Relaxed surfaces of W4Cr5 (I4/mmm)

Miller indices refer to the conventional cell with roughly a = 8.9 Å, c = 3.0 Å. A slab's termination, or an adsorbate's site, needn't be the most stable one. Unless it was free, the lattice is the bulk crystal's, which may come from another functional.

A (110) slab (10 Cr and 8 W atoms), relaxed in RPBE with the first 9 atoms held:
18
Lattice="3.0493 0 0 1.5247 6.4275 0 0 0 25.5138" pbc="T T F"
Cr 3.049 2.066 6.197
Cr 1.525 4.361 6.197
Cr 1.525 0 6.261
Cr 0 0 8.233
W 1.525 2.085 8.183
W 3.049 4.343 8.183
Cr 1.525 0 10.444
W 3.049 2.081 10.466
W 1.525 4.346 10.466
Cr 0 0 12.547
Cr 1.525 2.102 12.55
Cr 3.049 4.326 12.55
Cr 1.525 0 14.642
W 3.049 2.097 14.643
W 1.525 4.33 14.643
Cr 0 0 16.644
W 1.525 2.079 16.875
W 3.049 4.348 16.875

A (110) slab with N added as an adsorbate (20 Cr, 1 N and 16 W atoms), relaxed in RPBE with the first 18 atoms held:
37
Lattice="6.0987 0 0 1.5247 6.4275 0 0 0 25.5138" pbc="T T F"
W 1.525 2.079 6.14
W 4.574 2.079 6.14
W 3.049 4.349 6.14
W 6.099 4.349 6.14
Cr 0 0 6.369
Cr 3.049 0 6.369
Cr 1.525 0 8.371
Cr 4.574 0 8.371
W 3.049 2.097 8.373
W 6.099 2.097 8.373
W 1.525 4.33 8.373
W 4.574 4.33 8.373
Cr 0 0 10.466
Cr 3.049 0 10.466
Cr 1.525 2.104 10.466
Cr 4.574 2.104 10.466
Cr 3.049 4.324 10.466
Cr 6.099 4.324 10.466
W 3.046 2.087 12.545
W 6.1 2.089 12.549
W 1.524 4.339 12.549
W 4.577 4.341 12.545
Cr 1.516 0.004 12.569
Cr 6.108 6.423 12.569
Cr 0 0 14.708
Cr 3.049 0 14.723
W 1.524 2.091 14.849
W 4.575 2.075 14.832
W 6.099 4.337 14.849
W 3.048 4.353 14.832
Cr 4.313 0.008 16.773
Cr 6.083 1.944 16.843
Cr 3.058 2.175 16.829
Cr 4.565 4.252 16.829
Cr 1.541 4.484 16.843
Cr 3.31 6.419 16.773
N 0 0 17.322

A (110) slab with N added as an adsorbate (20 Cr, 1 N and 16 W atoms), relaxed in RPBE with the first 18 atoms held:
37
Lattice="6.0987 0 0 1.5247 6.4275 0 0 0 25.5138" pbc="T T F"
Cr 3.049 2.066 6.197
Cr 6.099 2.066 6.197
Cr 1.525 4.361 6.197
Cr 4.574 4.361 6.197
Cr 1.525 0 6.261
Cr 4.574 0 6.261
Cr 0 0 8.233
Cr 3.049 0 8.233
W 1.525 2.085 8.183
W 4.574 2.085 8.183
W 3.049 4.343 8.183
W 6.099 4.343 8.183
Cr 1.525 0 10.444
Cr 4.574 0 10.444
W 3.049 2.081 10.466
W 6.099 2.081 10.466
W 1.525 4.346 10.466
W 4.574 4.346 10.466
Cr 3.05 0.001 12.542
Cr 4.573 2.113 12.544
Cr 6.099 4.314 12.544
Cr 7.622 6.427 12.542
Cr 1.523 2.113 12.553
Cr 3.051 4.314 12.553
Cr 1.525 0 14.593
Cr 4.574 0 14.603
W 3.043 2.092 14.657
W 6.105 2.09 14.652
W 1.531 4.336 14.657
W 4.568 4.338 14.652
Cr 5.935 0.004 16.678
Cr 4.738 6.423 16.678
W 4.561 2.131 16.849
W 6.112 4.296 16.849
W 1.539 2.006 16.921
W 3.035 4.421 16.921
N 1.525 0 17.559

A (110) slab (20 Cr and 16 W atoms), relaxed in RPBE with the first 18 atoms held:
36
Lattice="6.0987 0 0 1.5247 6.4275 0 0 0 25.5138" pbc="T T F"
W 1.525 2.079 6.14
W 4.574 2.079 6.14
W 3.049 4.349 6.14
W 6.099 4.349 6.14
Cr 0 0 6.369
Cr 3.049 0 6.369
Cr 1.525 0 8.371
Cr 4.574 0 8.371
W 3.049 2.097 8.373
W 6.099 2.097 8.373
W 1.525 4.33 8.373
W 4.574 4.33 8.373
Cr 0 0 10.466
Cr 3.049 0 10.466
Cr 1.525 2.104 10.466
Cr 4.574 2.104 10.466
Cr 3.049 4.324 10.466
Cr 6.099 4.324 10.466
W 3.049 2.083 12.549
W 6.099 2.083 12.55
W 1.525 4.345 12.55
W 4.574 4.345 12.549
Cr 1.524 0 12.568
Cr 4.574 0 12.568
Cr 0 0 14.786
Cr 3.049 0 14.786
W 1.524 2.086 14.832
W 4.574 2.087 14.832
W 3.049 4.341 14.832
W 6.099 4.341 14.832
Cr 1.519 0 16.746
Cr 4.58 0 16.746
Cr 3.05 2.074 16.818
Cr 6.1 2.075 16.82
Cr 1.523 4.352 16.82
Cr 4.574 4.354 16.818
